Relaxed structures from a DFT study of As on Hf's site in HfO2 (P21/c)

They can include metastable forms and reference structures, such as a clean host or a free molecule. Learned potentials proposed many of the starting structures, and made any amorphous part.

A periodic cell (AsHf47O96, charge +1), relaxed in HSE06:
144
Lattice="-4.2463 10.3485 -5.2284 4.2463 10.3485 5.2284 11.134 -5.1742 -5.2284" pbc="T T T"
Hf 7.779 7.521 -8.918
As 7.897 2.455 -8.718
O 6.215 6.38 -7.943
O 6.809 3.855 -7.705
O 6.676 9.062 -7.724
O 8.511 1.78 -7.103
O 8.551 6.835 -7.072
O 3.399 6.87 -7.05
Hf 5.115 2.818 -6.754
Hf -0.017 7.972 -6.761
Hf 5.105 7.965 -6.745
Hf 7.365 0.198 -6.338
Hf 2.206 5.395 -6.308
Hf 7.37 5.388 -6.29
Hf 7.321 10.541 -6.306
Hf 2.218 10.559 -6.325
O 9.064 -0.866 -6.031
O 3.916 4.277 -6.01
O 9.069 4.277 -5.984
O 8.972 9.37 -5.998
O -1.201 9.45 -6.001
O 3.915 9.457 -6.013
O 10.69 11.425 -5.616
O 5.791 1.308 -5.432
O 0.624 11.662 -5.354
O 10.928 -3.935 -5.349
O 10.889 1.323 -5.344
O 0.619 6.511 -5.331
O 5.782 6.502 -5.342
O 10.896 6.485 -5.345
O 5.758 11.676 -5.332
O 6.236 3.84 -5.112
O 1.115 9.02 -5.108
O 6.218 9.021 -5.1
O 11.401 13.799 -4.878
O 8.107 0.901 -4.475
O 2.96 6.071 -4.44
O 8.104 6.066 -4.431
O -2.159 11.217 -4.448
O 8.088 11.243 -4.448
O 2.958 11.253 -4.44
Hf -0.455 10.145 -4.155
Hf 9.819 10.154 -4.203
Hf 9.8 -0.229 -4.133
Hf 4.678 4.97 -4.136
Hf 9.813 4.968 -4.119
Hf 4.662 10.143 -4.129
Hf 9.835 15.246 -4.117
Hf 6.922 2.374 -3.713
Hf 12.024 2.361 -3.693
Hf 1.773 7.548 -3.707
Hf 12.021 7.55 -3.702
Hf 6.912 7.562 -3.698
Hf 1.773 12.731 -3.701
Hf 6.897 12.709 -3.689
O 8.61 -1.71 -3.41
O 3.476 3.491 -3.401
O 8.616 3.479 -3.391
O -1.747 8.635 -3.369
O 3.46 8.664 -3.391
O 8.607 8.659 -3.394
O -1.653 13.81 -3.411
O 8.611 13.838 -3.362
O 3.46 13.864 -3.362
O 10.652 11.756 -2.943
O 5.34 1.268 -2.764
O 10.434 1.239 -2.731
O 5.329 6.442 -2.735
O 10.478 6.445 -2.721
O 0.174 6.458 -2.724
O 0.214 11.611 -2.741
O 5.328 11.624 -2.714
O 5.33 16.781 -2.727
O 5.808 -1.259 -2.506
O 0.656 3.939 -2.506
O 5.81 3.923 -2.506
O 10.942 3.918 -2.481
O 0.611 9.102 -2.507
O 5.79 9.098 -2.485
O 10.903 9.152 -2.507
O 0.653 14.287 -2.506
O 5.795 14.264 -2.471
O 2.532 1.695 -1.846
O 7.652 1.695 -1.836
O 12.729 1.695 -1.836
O 2.5 6.884 -1.82
O 7.663 6.867 -1.831
O 12.789 6.877 -1.81
O 7.701 12.009 -1.844
O 2.511 12.079 -1.807
O 2.524 17.221 -1.837
Hf -0.885 2.785 -1.524
Hf 4.251 2.81 -1.542
Hf 9.363 2.798 -1.518
Hf -0.846 7.995 -1.476
Hf 4.225 7.982 -1.521
Hf 9.357 7.985 -1.536
Hf -0.9 13.146 -1.527
Hf 4.199 13.195 -1.493
Hf 1.39 0.239 -1.12
Hf 1.337 5.383 -1.088
Hf 6.469 5.397 -1.095
Hf 11.629 5.376 -1.063
Hf 1.338 10.58 -1.082
Hf 6.454 10.574 -1.081
Hf 1.269 15.778 -1.116
O 3.039 4.279 -0.802
O 8.171 4.273 -0.771
O 13.393 4.275 -0.764
O 8.15 9.441 -0.771
O 3.036 9.473 -0.781
O 2.984 14.692 -0.703
O 4.899 6.503 -0.143
O 10.051 6.497 -0.115
O 4.893 11.706 -0.115
O 0.221 3.802 0.113
O 5.363 3.836 0.105
O 10.508 3.84 0.132
O 0.256 9.018 0.127
O 5.347 9.035 0.142
O 10.507 9.021 0.102
O 0.236 14.152 0.109
O 5.313 14.235 0.146
O 2.069 6.04 0.789
O 12.373 6.029 0.81
O 7.229 6.083 0.772
O 2.086 11.252 0.798
O 7.223 11.262 0.777
O 1.862 16.635 0.854
Hf 3.788 4.951 1.072
Hf 8.925 4.961 1.089
Hf 3.777 10.124 1.115
Hf 8.923 10.13 1.073
Hf 3.748 15.351 1.121
Hf 11.158 7.531 1.52
Hf 6.035 7.552 1.512
Hf 6.015 12.74 1.506
O 2.603 8.626 1.825
O 7.723 8.68 1.841
O 2.565 13.878 1.86
O 4.473 6.455 2.418
O 4.454 11.63 2.487
O 4.903 9.099 2.804
Hf 3.342 7.884 3.71

A periodic cell (AsHf47O96, charge -1), relaxed in HSE06:
144
Lattice="-4.2463 10.3485 -5.2284 4.2463 10.3485 5.2284 11.134 -5.1742 -5.2284" pbc="T T T"
Hf 7.773 7.549 -8.939
As 8.147 2.281 -8.812
O 6.204 6.485 -7.978
O 6.567 4.028 -7.664
O 6.683 9.103 -7.737
O 8.586 1.658 -7.125
O 3.403 6.882 -7.052
O 8.531 6.867 -7.061
Hf 5.138 2.789 -6.781
Hf -0.02 7.967 -6.755
Hf 5.122 7.978 -6.767
Hf 7.284 0.199 -6.313
Hf 2.23 5.385 -6.315
Hf 7.323 5.394 -6.329
Hf 2.214 10.556 -6.313
Hf 7.346 10.56 -6.312
O 9.042 -0.884 -6.023
O 3.917 4.287 -6.007
O 9.056 4.266 -6.045
O 9.014 9.423 -6.014
O -1.191 9.476 -6.03
O 3.921 9.466 -6.022
O 10.797 11.551 -5.485
O 5.769 6.504 -5.353
O 10.902 -3.792 -5.339
O 5.758 1.339 -5.278
O 10.91 1.341 -5.336
O 0.65 6.5 -5.339
O 10.894 6.497 -5.345
O 0.63 11.669 -5.33
O 5.76 11.674 -5.346
O 6.25 3.842 -5.091
O 1.122 9.016 -5.108
O 6.234 9.012 -5.12
O 8.108 0.929 -4.484
O 2.964 6.058 -4.429
O 8.092 6.054 -4.433
O -2.181 11.188 -4.41
O 2.954 11.235 -4.433
O 8.069 11.219 -4.427
Hf -0.444 10.155 -4.161
Hf 9.79 -0.207 -4.149
Hf 4.678 4.95 -4.148
Hf 9.793 4.958 -4.14
Hf 4.675 10.137 -4.146
Hf 9.831 10.185 -4.134
Hf 9.823 15.264 -4.142
Hf 6.891 2.374 -3.695
Hf 12.04 2.372 -3.674
Hf 1.78 7.543 -3.702
Hf 12.024 7.544 -3.699
Hf 6.918 7.555 -3.71
Hf 1.772 12.725 -3.694
Hf 6.895 12.718 -3.696
O 8.592 -1.675 -3.404
O 3.488 3.462 -3.406
O 8.604 3.477 -3.405
O -1.517 8.523 -3.43
O 3.486 8.646 -3.412
O 8.624 8.648 -3.407
O -1.633 13.813 -3.417
O 3.475 13.828 -3.395
O 8.586 13.804 -3.408
O 5.32 1.252 -2.702
O 10.442 1.261 -2.735
O 0.226 6.416 -2.716
O 5.337 6.435 -2.743
O 10.451 6.42 -2.734
O 0.208 11.604 -2.731
O 5.305 11.606 -2.731
O 5.332 16.78 -2.729
O 10.316 11.482 -2.579
O 5.802 -1.257 -2.496
O 0.684 3.909 -2.496
O 5.798 3.916 -2.492
O 10.917 3.914 -2.499
O 10.968 9.043 -2.496
O 0.688 9.098 -2.48
O 5.811 9.099 -2.511
O 0.669 14.271 -2.494
O 5.79 14.273 -2.491
O 2.511 1.724 -1.803
O 7.649 1.692 -1.826
O 12.76 1.696 -1.825
O 2.525 6.888 -1.817
O 7.648 6.881 -1.823
O 12.785 6.859 -1.825
O 2.519 12.065 -1.815
O 7.603 12.08 -1.799
O 2.517 17.226 -1.818
Hf -0.903 2.807 -1.52
Hf 4.224 2.795 -1.526
Hf 9.358 2.799 -1.528
Hf -0.82 7.986 -1.478
Hf 4.243 7.978 -1.538
Hf 9.358 7.98 -1.54
Hf -0.911 13.155 -1.517
Hf 4.23 13.163 -1.516
Hf 1.299 0.184 -1.087
Hf 1.345 5.385 -1.082
Hf 6.46 5.389 -1.096
Hf 11.588 5.382 -1.075
Hf 1.345 10.579 -1.08
Hf 6.462 10.57 -1.092
Hf 1.294 15.75 -1.097
O 13.205 4.223 -0.769
O 3.055 4.304 -0.801
O 8.162 4.284 -0.794
O 3.049 9.466 -0.798
O 8.174 9.47 -0.789
O 3.04 14.646 -0.766
O 4.893 6.501 -0.137
O 10.008 6.511 -0.112
O 4.889 11.681 -0.112
O 0.152 19.485 -0.039
O 5.363 3.835 0.118
O 10.464 3.84 0.123
O 0.24 3.875 0.115
O 0.249 9.024 0.126
O 5.366 9.01 0.091
O 10.492 9.027 0.112
O 0.246 14.178 0.119
O 5.372 14.187 0.125
O 2.088 6.06 0.793
O 7.205 6.05 0.785
O 12.34 6.062 0.794
O 2.088 11.229 0.791
O 7.194 11.208 0.814
O 2.108 16.425 0.813
Hf 3.797 4.961 1.085
Hf 8.914 4.961 1.088
Hf 3.8 10.124 1.084
Hf 8.916 10.134 1.098
Hf 3.828 15.284 1.096
Hf 6.022 7.549 1.512
Hf 11.152 7.537 1.524
Hf 6.025 12.706 1.543
O 7.745 8.625 1.817
O 2.604 8.653 1.835
O 2.613 13.816 1.818
O 4.469 6.436 2.454
O 4.444 11.591 2.501
O 4.95 9.08 2.677
Hf 3.37 7.974 3.729

A periodic cell (AsHf47O96, charge +1), relaxed in DD-r2SCAN (22% exact exchange):
144
Lattice="-4.2408 10.328 -5.2028 4.2408 10.328 5.2028 11.0645 -5.164 -5.2028" pbc="T T T"
Hf 7.716 7.507 -8.876
As 7.833 2.456 -8.673
O 6.157 6.359 -7.9
O 6.773 3.841 -7.681
O 6.63 9.042 -7.692
O 8.44 1.789 -7.059
O 8.478 6.836 -7.023
O 3.351 6.872 -7.001
Hf 5.076 2.804 -6.726
Hf -0.032 7.949 -6.73
Hf 5.064 7.943 -6.713
Hf 7.314 0.194 -6.311
Hf 2.178 5.377 -6.279
Hf 7.317 5.37 -6.261
Hf 2.188 10.532 -6.296
Hf 7.268 10.515 -6.276
O 9.02 -0.847 -6.02
O 3.896 4.283 -6
O 9.022 4.282 -5.972
O -1.199 9.443 -5.988
O 8.924 9.364 -5.984
O 3.894 9.453 -6.001
O 10.62 11.405 -5.581
O 5.744 1.304 -5.403
O 10.853 -3.923 -5.318
O 10.816 1.321 -5.313
O 0.597 6.497 -5.302
O 5.734 6.488 -5.312
O 10.823 6.473 -5.315
O 0.601 11.638 -5.325
O 5.71 11.652 -5.302
O 6.201 3.827 -5.097
O 1.103 8.997 -5.089
O 6.18 8.998 -5.081
O 8.045 0.879 -4.44
O 2.922 6.036 -4.403
O 8.04 6.032 -4.395
O -2.176 11.17 -4.41
O 2.92 11.21 -4.404
O 8.025 11.2 -4.41
Hf 9.761 10.135 -4.179
Hf 9.744 -0.228 -4.114
Hf 4.647 4.959 -4.118
Hf 9.757 4.958 -4.099
Hf -0.463 10.123 -4.134
Hf 4.631 10.123 -4.109
Hf 9.779 15.217 -4.102
Hf 6.877 2.37 -3.697
Hf 11.957 2.357 -3.676
Hf 1.754 7.532 -3.69
Hf 6.867 7.547 -3.681
Hf 11.951 7.536 -3.686
Hf 1.753 12.706 -3.684
Hf 6.852 12.685 -3.673
O 8.575 -1.729 -3.412
O 3.464 3.461 -3.402
O 8.58 3.45 -3.393
O -1.738 8.602 -3.367
O 3.449 8.625 -3.393
O 8.571 8.62 -3.395
O -1.639 13.76 -3.414
O 3.447 13.816 -3.362
O 8.575 13.79 -3.364
O 10.59 11.735 -2.927
O 10.372 1.232 -2.713
O 5.302 1.26 -2.747
O 0.16 6.44 -2.707
O 5.29 6.424 -2.718
O 10.414 6.427 -2.704
O 0.199 11.582 -2.724
O 5.288 11.597 -2.696
O 5.293 16.742 -2.711
O 5.782 -1.258 -2.501
O 0.653 3.929 -2.5
O 5.782 3.913 -2.502
O 10.89 3.909 -2.475
O 0.61 9.08 -2.501
O 5.763 9.079 -2.479
O 10.851 9.134 -2.501
O 5.768 14.233 -2.465
O 0.65 14.258 -2.5
O 2.501 1.704 -1.819
O 7.598 1.706 -1.813
O 12.652 1.707 -1.811
O 2.471 6.886 -1.795
O 7.609 6.868 -1.807
O 12.708 6.881 -1.785
O 7.647 12 -1.82
O 2.48 12.07 -1.783
O 2.498 17.198 -1.817
Hf -0.882 2.775 -1.517
Hf 4.228 2.796 -1.536
Hf 9.317 2.786 -1.512
Hf -0.842 7.972 -1.47
Hf 4.203 7.959 -1.515
Hf 9.311 7.962 -1.529
Hf -0.896 13.114 -1.52
Hf 4.177 13.161 -1.487
Hf 1.376 0.229 -1.112
Hf 1.326 5.366 -1.084
Hf 6.434 5.379 -1.093
Hf 11.569 5.36 -1.06
Hf 6.418 10.546 -1.077
Hf 1.328 10.552 -1.079
Hf 1.26 15.743 -1.111
O 3.036 4.286 -0.817
O 8.143 4.279 -0.786
O 13.341 4.282 -0.778
O 8.123 9.437 -0.786
O 3.034 9.47 -0.796
O 2.978 14.673 -0.714
O 4.869 6.488 -0.139
O 9.997 6.482 -0.112
O 4.862 11.681 -0.109
O 0.23 3.792 0.107
O 5.345 3.823 0.097
O 10.465 3.827 0.124
O 0.264 8.996 0.12
O 5.33 9.012 0.133
O 10.466 8.998 0.095
O 0.244 14.123 0.103
O 5.294 14.202 0.139
O 0.28 18.933 0.337
O 2.05 6.006 0.801
O 12.305 5.997 0.819
O 7.185 6.051 0.781
O 2.067 11.21 0.809
O 7.177 11.218 0.789
O 1.85 16.593 0.863
Hf 3.777 4.941 1.064
Hf 8.887 4.952 1.082
Hf 3.766 10.105 1.108
Hf 8.887 10.11 1.065
Hf 3.732 15.323 1.113
Hf 6.01 7.537 1.503
Hf 11.109 7.517 1.51
Hf 5.988 12.715 1.499
O 2.61 8.589 1.798
O 7.707 8.641 1.813
O 2.569 13.833 1.835
O 4.455 6.437 2.41
O 4.433 11.601 2.48
O 4.897 9.078 2.782
Hf 3.341 7.864 3.691

A periodic cell (AsHf47O96, charge -1), relaxed in DD-r2SCAN (22% exact exchange):
144
Lattice="-4.2408 10.328 -5.2028 4.2408 10.328 5.2028 11.0645 -5.164 -5.2028" pbc="T T T"
Hf 7.709 7.536 -8.896
As 8.094 2.275 -8.77
O 6.145 6.472 -7.934
O 6.636 9.087 -7.705
O 6.517 4.025 -7.629
O 8.515 1.67 -7.083
O 3.353 6.888 -6.998
O 8.458 6.872 -7.01
Hf 5.097 2.781 -6.749
Hf -0.036 7.949 -6.721
Hf 5.079 7.96 -6.733
Hf 7.231 0.196 -6.283
Hf 2.201 5.371 -6.284
Hf 7.268 5.381 -6.298
Hf 2.184 10.532 -6.281
Hf 7.291 10.536 -6.281
O 8.994 -0.864 -6.01
O 3.894 4.296 -5.993
O 9.007 4.273 -6.032
O 8.965 9.421 -6.002
O -1.188 9.476 -6.017
O 3.898 9.467 -6.008
O 10.723 11.529 -5.454
O 10.827 -3.785 -5.308
O 10.836 1.34 -5.305
O 0.625 6.489 -5.307
O 5.72 6.493 -5.321
O 10.819 6.486 -5.314
O 0.607 11.648 -5.298
O 5.71 11.653 -5.315
O 5.711 1.339 -5.249
O 6.212 3.832 -5.07
O 1.108 8.996 -5.087
O 6.196 8.992 -5.099
O 8.046 0.912 -4.447
O 2.922 6.025 -4.388
O 8.027 6.024 -4.394
O -2.196 11.143 -4.369
O 2.914 11.193 -4.392
O 8.003 11.177 -4.388
Hf 9.734 -0.204 -4.128
Hf 4.646 4.942 -4.127
Hf 9.735 4.952 -4.118
Hf -0.453 10.138 -4.138
Hf 4.643 10.12 -4.125
Hf 9.772 10.167 -4.112
Hf 9.767 15.237 -4.121
Hf 6.845 2.373 -3.677
Hf 11.971 2.37 -3.656
Hf 1.76 7.531 -3.684
Hf 6.872 7.542 -3.692
Hf 11.954 7.532 -3.682
Hf 1.752 12.704 -3.676
Hf 6.85 12.696 -3.678
O 8.553 -1.687 -3.402
O 3.477 3.434 -3.406
O 8.566 3.452 -3.404
O -1.501 8.482 -3.432
O 3.474 8.609 -3.413
O 8.586 8.612 -3.406
O -1.619 13.764 -3.42
O 3.463 13.781 -3.395
O 8.548 13.759 -3.408
O 5.281 1.248 -2.684
O 10.378 1.256 -2.716
O 0.213 6.4 -2.697
O 5.297 6.42 -2.724
O 10.387 6.406 -2.715
O 0.194 11.579 -2.712
O 5.266 11.581 -2.711
O 5.292 16.745 -2.71
O 10.25 11.454 -2.562
O 5.774 -1.252 -2.487
O 0.682 3.903 -2.488
O 5.769 3.911 -2.484
O 10.864 3.908 -2.492
O 10.914 9.028 -2.488
O 0.684 9.082 -2.473
O 5.782 9.083 -2.504
O 0.666 14.246 -2.487
O 5.761 14.246 -2.484
O 2.48 1.742 -1.774
O 7.593 1.708 -1.799
O 12.681 1.711 -1.799
O 2.493 6.896 -1.788
O 7.591 6.887 -1.796
O 12.705 6.865 -1.799
O 2.488 12.062 -1.788
O 7.549 12.075 -1.773
O 2.487 17.211 -1.791
Hf -0.9 2.798 -1.513
Hf 4.202 2.787 -1.516
Hf 9.311 2.791 -1.519
Hf -0.815 7.967 -1.469
Hf 4.221 7.959 -1.53
Hf 9.31 7.962 -1.531
Hf -0.907 13.126 -1.509
Hf 4.207 13.133 -1.508
Hf 1.291 0.181 -1.082
Hf 1.335 5.371 -1.077
Hf 6.425 5.375 -1.091
Hf 11.527 5.369 -1.07
Hf 6.427 10.547 -1.086
Hf 1.335 10.555 -1.074
Hf 1.284 15.716 -1.092
O 13.151 4.234 -0.784
O 3.055 4.317 -0.816
O 8.134 4.296 -0.807
O 3.048 9.468 -0.813
O 8.145 9.47 -0.801
O 3.037 14.636 -0.777
O 4.863 6.49 -0.131
O 9.952 6.501 -0.106
O 4.86 11.66 -0.107
O 0.156 19.446 -0.042
O 5.345 3.826 0.113
O 10.42 3.831 0.118
O 0.246 3.864 0.11
O 0.257 9.004 0.121
O 5.347 8.991 0.086
O 10.448 9.007 0.108
O 0.253 14.148 0.113
O 5.354 14.157 0.12
O 2.067 6.027 0.807
O 7.159 6.018 0.8
O 12.269 6.033 0.807
O 2.068 11.188 0.804
O 7.148 11.165 0.829
O 2.089 16.375 0.829
Hf 3.785 4.955 1.081
Hf 8.877 4.955 1.084
Hf 3.788 10.107 1.079
Hf 8.877 10.117 1.094
Hf 3.817 15.255 1.092
Hf 5.997 7.537 1.504
Hf 11.1 7.525 1.517
Hf 6 12.684 1.535
O 2.612 8.616 1.808
O 7.728 8.588 1.791
O 2.62 13.771 1.793
O 4.45 6.423 2.446
O 4.424 11.567 2.494
O 4.942 9.065 2.66
Hf 3.368 7.955 3.712

A periodic cell (AsHf47O96, charge +1), relaxed in r2SCAN:
144
Lattice="-4.2421 10.3633 -5.2226 4.2421 10.3633 5.2226 11.0983 -5.1817 -5.2226" pbc="T T T"
Hf 7.745 7.528 -8.912
As 7.872 2.461 -8.708
O 6.179 6.382 -7.932
O 6.795 3.863 -7.709
O 6.661 9.074 -7.719
O 8.481 1.791 -7.077
O 3.37 6.897 -7.025
O 8.509 6.862 -7.046
Hf -0.02 7.981 -6.753
Hf 5.097 2.818 -6.749
Hf 5.088 7.975 -6.737
Hf 7.336 0.198 -6.336
Hf 2.191 5.401 -6.305
Hf 7.342 5.395 -6.286
Hf 2.202 10.573 -6.322
Hf 7.291 10.555 -6.303
O 9.047 -0.85 -6.045
O 3.913 4.3 -6.025
O 9.052 4.298 -5.999
O 8.954 9.4 -6.013
O -1.193 9.477 -6.013
O 3.912 9.487 -6.028
O 10.654 11.45 -5.597
O 5.761 1.309 -5.423
O 10.882 -3.933 -5.34
O 10.847 1.326 -5.334
O 0.605 6.519 -5.325
O 5.752 6.511 -5.334
O 10.852 6.496 -5.338
O 0.608 11.679 -5.347
O 5.728 11.692 -5.324
O 6.226 3.839 -5.114
O 1.119 9.027 -5.107
O 6.206 9.028 -5.099
O 8.07 0.88 -4.452
O 2.938 6.056 -4.416
O 8.066 6.051 -4.408
O -2.173 11.206 -4.422
O 2.935 11.247 -4.418
O 8.051 11.236 -4.423
Hf 9.792 10.164 -4.194
Hf 9.774 -0.234 -4.128
Hf 4.666 4.97 -4.132
Hf 9.787 4.969 -4.114
Hf -0.451 10.157 -4.15
Hf 4.65 10.153 -4.123
Hf 9.806 15.266 -4.117
Hf 6.896 2.372 -3.714
Hf 11.988 2.359 -3.691
Hf 1.763 7.553 -3.706
Hf 6.886 7.567 -3.697
Hf 11.982 7.556 -3.702
Hf 1.762 12.745 -3.7
Hf 6.871 12.723 -3.689
O 8.598 -1.735 -3.427
O 3.476 3.471 -3.418
O 8.603 3.461 -3.409
O -1.719 8.631 -3.381
O 8.595 8.647 -3.412
O 3.462 8.653 -3.409
O -1.639 13.805 -3.43
O 8.598 13.834 -3.381
O 3.46 13.862 -3.379
O 10.608 11.763 -2.927
O 5.314 1.263 -2.759
O 10.396 1.235 -2.726
O 5.303 6.445 -2.731
O 10.438 6.447 -2.717
O 0.164 6.461 -2.719
O 0.201 11.622 -2.737
O 5.301 11.635 -2.709
O 5.305 16.799 -2.724
O 5.802 -1.261 -2.508
O 0.663 3.943 -2.507
O 5.802 3.927 -2.509
O 10.921 3.923 -2.482
O 0.625 9.114 -2.508
O 5.784 9.11 -2.486
O 10.882 9.163 -2.509
O 0.659 14.307 -2.508
O 5.789 14.283 -2.473
O 2.51 1.711 -1.823
O 7.619 1.713 -1.817
O 12.685 1.714 -1.814
O 2.482 6.911 -1.799
O 7.629 6.893 -1.811
O 12.741 6.906 -1.789
O 7.666 12.043 -1.823
O 2.491 12.112 -1.788
O 2.506 17.26 -1.821
Hf -0.88 2.789 -1.521
Hf 4.242 2.811 -1.541
Hf 9.342 2.801 -1.516
Hf -0.833 8.006 -1.472
Hf 4.217 7.992 -1.519
Hf 9.335 7.995 -1.533
Hf -0.894 13.164 -1.525
Hf 4.191 13.212 -1.491
Hf 1.378 0.233 -1.116
Hf 1.33 5.389 -1.089
Hf 6.448 5.402 -1.098
Hf 11.594 5.383 -1.067
Hf 1.333 10.595 -1.084
Hf 6.432 10.587 -1.083
Hf 1.264 15.801 -1.117
O 3.044 4.302 -0.823
O 8.162 4.295 -0.793
O 13.368 4.298 -0.785
O 3.041 9.504 -0.801
O 8.142 9.472 -0.793
O 2.987 14.723 -0.721
O 4.877 6.511 -0.141
O 10.015 6.505 -0.115
O 4.87 11.722 -0.113
O 0.233 3.805 0.11
O 5.361 3.835 0.1
O 10.491 3.84 0.127
O 0.27 9.027 0.125
O 5.345 9.043 0.135
O 10.492 9.028 0.097
O 0.247 14.17 0.104
O 5.311 14.25 0.142
O 0.278 19.013 0.324
O 2.055 6.026 0.807
O 12.329 6.018 0.825
O 7.201 6.069 0.787
O 2.072 11.247 0.815
O 7.193 11.254 0.795
O 1.864 16.636 0.862
Hf 3.785 4.953 1.07
Hf 8.908 4.964 1.087
Hf 3.775 10.134 1.114
Hf 8.906 10.14 1.071
Hf 3.743 15.369 1.119
Hf 11.129 7.538 1.514
Hf 6.019 7.557 1.506
Hf 5.998 12.752 1.503
O 2.612 8.618 1.802
O 7.721 8.668 1.816
O 2.572 13.878 1.838
O 4.456 6.458 2.418
O 4.435 11.641 2.487
O 4.907 9.111 2.792
Hf 3.345 7.896 3.707

A periodic cell (AsHf47O96, charge -1), relaxed in r2SCAN:
144
Lattice="-4.2421 10.3633 -5.2226 4.2421 10.3633 5.2226 11.0983 -5.1817 -5.2226" pbc="T T T"
Hf 7.74 7.557 -8.932
As 8.106 2.286 -8.804
O 6.169 6.491 -7.966
O 6.554 4.033 -7.66
O 6.667 9.117 -7.731
O 8.544 1.678 -7.093
O 3.374 6.911 -7.023
O 8.49 6.896 -7.035
Hf 5.121 2.795 -6.77
Hf 5.104 7.991 -6.756
Hf -0.024 7.981 -6.745
Hf 7.257 0.201 -6.308
Hf 2.213 5.394 -6.309
Hf 7.295 5.405 -6.323
Hf 2.198 10.573 -6.307
Hf 7.316 10.577 -6.307
O 9.036 4.29 -6.055
O 9.023 -0.867 -6.035
O 3.912 4.312 -6.02
O -1.183 9.509 -6.042
O 3.916 9.5 -6.035
O 8.995 9.455 -6.029
O 10.754 11.573 -5.473
O 10.856 -3.799 -5.331
O 5.728 1.344 -5.273
O 10.865 1.344 -5.327
O 0.632 6.512 -5.33
O 5.739 6.515 -5.344
O 10.849 6.509 -5.336
O 0.614 11.689 -5.321
O 5.728 11.694 -5.336
O 6.238 3.844 -5.089
O 1.123 9.027 -5.105
O 6.222 9.022 -5.116
O 8.069 0.909 -4.456
O 2.938 6.046 -4.402
O 8.054 6.043 -4.407
O -2.192 11.184 -4.385
O 2.929 11.23 -4.406
O 8.031 11.215 -4.403
Hf -0.445 10.169 -4.152
Hf 9.764 -0.211 -4.142
Hf 4.664 4.955 -4.141
Hf 9.767 4.963 -4.132
Hf 4.662 10.15 -4.139
Hf 9.803 10.197 -4.127
Hf 9.797 15.286 -4.135
Hf 6.866 2.376 -3.692
Hf 12.001 2.373 -3.672
Hf 1.767 7.553 -3.699
Hf 6.892 7.563 -3.707
Hf 11.986 7.553 -3.698
Hf 1.761 12.742 -3.692
Hf 6.871 12.734 -3.693
O 8.578 -1.697 -3.419
O 3.488 3.445 -3.422
O 8.59 3.461 -3.42
O -1.503 8.521 -3.443
O 3.486 8.637 -3.429
O 8.61 8.642 -3.422
O -1.619 13.811 -3.435
O 3.476 13.827 -3.412
O 8.575 13.805 -3.424
O 5.294 1.251 -2.697
O 10.402 1.259 -2.728
O 0.213 6.422 -2.71
O 5.31 6.441 -2.737
O 10.412 6.427 -2.727
O 0.195 11.618 -2.724
O 5.28 11.62 -2.724
O 5.305 16.801 -2.723
O 10.277 11.498 -2.578
O 5.795 -1.256 -2.495
O 0.691 3.916 -2.495
O 5.79 3.925 -2.492
O 10.896 3.922 -2.499
O 0.694 9.114 -2.481
O 5.803 9.115 -2.511
O 10.946 9.061 -2.497
O 0.675 14.295 -2.495
O 5.783 14.296 -2.491
O 2.49 1.748 -1.779
O 7.614 1.716 -1.802
O 12.713 1.719 -1.803
O 2.503 6.92 -1.793
O 7.613 6.911 -1.8
O 12.738 6.89 -1.804
O 2.499 12.103 -1.793
O 7.573 12.116 -1.778
O 2.497 17.271 -1.796
Hf -0.898 2.813 -1.517
Hf 4.215 2.801 -1.521
Hf 9.337 2.805 -1.523
Hf -0.815 8 -1.475
Hf 4.234 7.991 -1.534
Hf 9.336 7.994 -1.536
Hf -0.905 13.176 -1.514
Hf 4.222 13.183 -1.512
Hf 1.293 0.186 -1.088
Hf 1.338 5.394 -1.083
Hf 6.44 5.399 -1.097
Hf 11.554 5.393 -1.076
Hf 1.338 10.596 -1.081
Hf 6.441 10.588 -1.092
Hf 1.288 15.775 -1.097
O 3.061 4.332 -0.821
O 8.154 4.312 -0.813
O 13.186 4.252 -0.791
O 3.055 9.501 -0.818
O 8.164 9.504 -0.807
O 3.044 14.685 -0.784
O 4.871 6.513 -0.133
O 9.971 6.524 -0.109
O 4.868 11.701 -0.109
O 0.164 19.507 -0.033
O 5.361 3.838 0.115
O 10.449 3.843 0.121
O 0.251 3.876 0.112
O 0.261 9.034 0.124
O 5.363 9.021 0.09
O 10.475 9.037 0.11
O 0.256 14.196 0.115
O 5.369 14.205 0.123
O 2.072 6.047 0.813
O 7.176 6.038 0.805
O 12.297 6.052 0.813
O 2.072 11.225 0.81
O 7.165 11.204 0.834
O 2.09 16.424 0.83
Hf 3.794 4.966 1.086
Hf 8.898 4.967 1.089
Hf 3.796 10.136 1.085
Hf 8.898 10.147 1.099
Hf 3.823 15.304 1.097
Hf 11.122 7.546 1.521
Hf 6.006 7.558 1.508
Hf 6.009 12.722 1.539
O 2.614 8.644 1.812
O 7.741 8.617 1.795
O 2.622 13.815 1.797
O 4.452 6.444 2.454
O 4.427 11.605 2.502
O 4.952 9.095 2.675
Hf 3.371 7.986 3.727
